Relaxed surfaces of NbPO5 (C2221)

Miller indices refer to the conventional cell with roughly a = 15.3 Å, b = 4.4 Å, c = 9.2 Å. A slab's termination, or an adsorbate's site, needn't be the most stable one. Unless it was free, the lattice is the bulk crystal's, which may come from another functional.

A (101) slab (12 Nb, 60 O and 12 P atoms), relaxed in r2SCAN with the first 28 atoms held:
84
Lattice="4.45 0 0 0 17.8417 0 0 0 28.042" pbc="T T F"
O 3.628 5.027 12.706
Nb 4.434 17.132 12.692
O 1.021 6.374 12.843
O 0.986 13.916 12.793
O 3.429 15.244 12.812
O 1.196 0.875 12.853
O 3.554 9.625 12.904
Nb 2.241 8.033 12.99
O 1.029 11.266 13.732
O 3.121 2.381 13.907
O 0.822 16.002 13.935
P 2.182 1.175 14.021
P 0 5.657 14.034
O 3.464 7.02 14.004
P 0.043 10.096 14.021
O 3.464 13.172 14.038
P 0 14.535 14.008
O 0.822 4.189 14.107
O 3.121 17.81 14.135
O 1.029 8.925 14.31
O 3.554 10.566 15.138
Nb 2.241 12.159 15.052
O 1.196 1.474 15.189
O 3.429 4.947 15.23
O 0.986 6.276 15.249
O 1.021 13.817 15.199
O 3.628 15.165 15.336
Nb 4.434 3.059 15.35
O 4.361 1.834 7.067
O 1.744 10.882 7.339
Nb 0.178 1.632 8.708
O 1.464 3.22 8.654
O 3.581 17.78 8.667
Nb 2.227 10.664 8.923
O 3.614 12.155 8.873
O 2.463 8.696 9.256
O 0.281 9.521 9.27
O 1.43 0.271 9.644
O 3.246 4.925 9.595
P 2.312 3.699 9.836
O 2.775 15.764 9.845
P 2.717 17.3 9.823
O 0.779 6.951 9.869
O 0.847 13.952 9.862
O 3.341 2.536 10.03
P 1.109 8.44 9.957
P 4.449 12.684 10.054
O 1.086 11.622 10.344
O 1.356 4.143 10.941
Nb 4.249 5.708 11.105
O 3.4 13.033 11.133
O 3.306 17.723 11.215
Nb 2.053 14.575 11.382
O 3.183 7.189 11.454
O 1.231 8.796 11.47
O 1.04 16.178 11.459
O 1.04 4.014 16.583
O 1.231 11.395 16.572
O 3.183 13.002 16.588
Nb 2.053 5.616 16.66
O 3.306 2.468 16.827
O 3.4 7.159 16.909
Nb 4.249 14.483 16.937
O 1.356 16.048 17.101
O 1.086 8.569 17.698
P 4.449 7.507 17.988
O 3.341 17.656 18.012
P 1.109 11.752 18.085
P 2.717 2.891 18.219
O 2.775 4.427 18.197
O 0.847 6.239 18.18
O 0.779 13.241 18.173
P 2.312 16.492 18.206
O 1.43 2.079 18.398
O 3.246 15.267 18.447
O 0.281 10.67 18.772
O 2.463 11.495 18.786
Nb 2.227 9.527 19.119
O 3.614 8.037 19.169
Nb 0.178 0.717 19.334
O 3.581 2.411 19.375
O 1.464 16.971 19.388
O 1.744 9.309 20.703
O 4.361 0.515 20.975

A (310) slab (16 Nb, 80 O and 16 P atoms), relaxed in r2SCAN with the first 44 atoms held:
112
Lattice="9.1566 0 0 0 10.1576 0 0 0 28.0978" pbc="T T F"
O 0.816 4.367 11.7
O 3.762 7.634 11.804
O 7.716 0.14 12.159
Nb 2.115 8.435 12.218
Nb 7.041 8.414 12.194
O 3.006 0.137 12.338
P 6.867 1.434 12.339
O 1.391 6.503 12.283
P 2.289 1.491 12.404
O 7.585 2.787 12.405
Nb 6.694 4.647 12.526
Nb 2.463 4.668 12.55
O 5.969 6.579 12.461
O 3.138 2.784 12.585
O 8.341 5.448 12.94
O 5.394 8.715 13.044
O 3.853 5.735 13.242
P 4.578 7.253 13.227
O 0.725 8.975 13.369
O 6.15 1.315 13.689
O 1.441 1.493 13.71
O 3.188 7.92 13.999
O 7.766 8.086 14.098
O 6.019 4.355 14.387
O 1.572 4.534 14.409
O 5.303 7.031 14.729
O 8.431 0.114 14.856
P 0 8.753 14.871
O 0.816 7.291 15.054
O 3.762 0.4 15.158
Nb 7.041 1.18 15.548
O 7.716 3.064 15.513
Nb 2.115 1.201 15.572
O 1.391 9.427 15.637
O 3.006 3.061 15.693
P 6.867 4.358 15.693
P 2.289 4.415 15.759
O 7.585 5.711 15.759
O 5.969 9.503 15.815
O 3.138 5.708 15.939
Nb 2.463 7.593 15.904
Nb 6.694 7.571 15.88
O 8.341 8.372 16.294
O 5.394 1.481 16.398
O 8.504 4.102 7.093
O 0.577 1.831 7.33
O 7.192 1.945 7.461
P 8.5 2.697 7.657
O 1.242 5.491 7.881
O 5.656 7.947 7.899
O 0.731 8.697 7.96
O 4.808 0.339 8.4
O 6.71 4.772 8.649
O 7.896 7.195 8.63
O 4.394 5.239 8.697
Nb 8.539 5.465 8.74
P 6.707 8.281 8.848
O 7.356 9.713 8.818
O 2.37 0.19 8.912
Nb 6.143 1.136 9.001
O 5.147 2.893 8.996
O 2.491 3.245 8.984
O 2.857 7.742 8.957
P 1.759 8.893 8.968
Nb 2.599 5.835 9.095
Nb 1.463 1.89 9.168
O 8.769 2.877 9.229
P 5.446 4.323 9.353
O 0.758 6.108 10.054
O 6.32 8.243 10.368
O 1.346 8.851 10.5
O 7.955 5.182 10.697
O 3.04 5.157 10.792
O 5.551 4.367 10.916
O 5.989 1.389 11.066
O 1.392 1.644 11.168
P 0.048 5.861 11.566
O 8.473 7.348 11.57
O 3.895 8.658 16.528
P 4.627 10.145 16.532
O 5.97 4.205 16.93
O 1.411 4.459 17.031
O 0.973 1.482 17.182
O 7.618 0.692 17.306
O 3.377 0.666 17.401
O 5.924 7.155 17.598
O 1.742 7.763 17.73
O 5.336 9.898 18.044
P 0.868 1.526 18.745
O 4.191 2.972 18.869
Nb 6.041 3.959 18.93
Nb 7.177 0.013 19.003
O 7.069 2.604 19.113
O 0.569 2.955 19.102
Nb 1.565 4.712 19.097
P 6.337 7.113 19.129
O 7.435 8.264 19.141
O 6.948 5.658 19.186
O 2.778 6.293 19.28
P 2.129 7.725 19.25
Nb 3.961 0.384 19.358
O 8.972 0.61 19.401
O 2.132 1.076 19.449
O 3.318 8.812 19.468
O 0.23 5.51 19.698
O 5.31 7.309 20.137
O 5.82 0.357 20.217
O 1.078 8.059 20.199
P 3.921 3.152 20.441
O 2.614 3.903 20.637
O 5.155 4.018 20.768
O 3.926 1.747 21.005
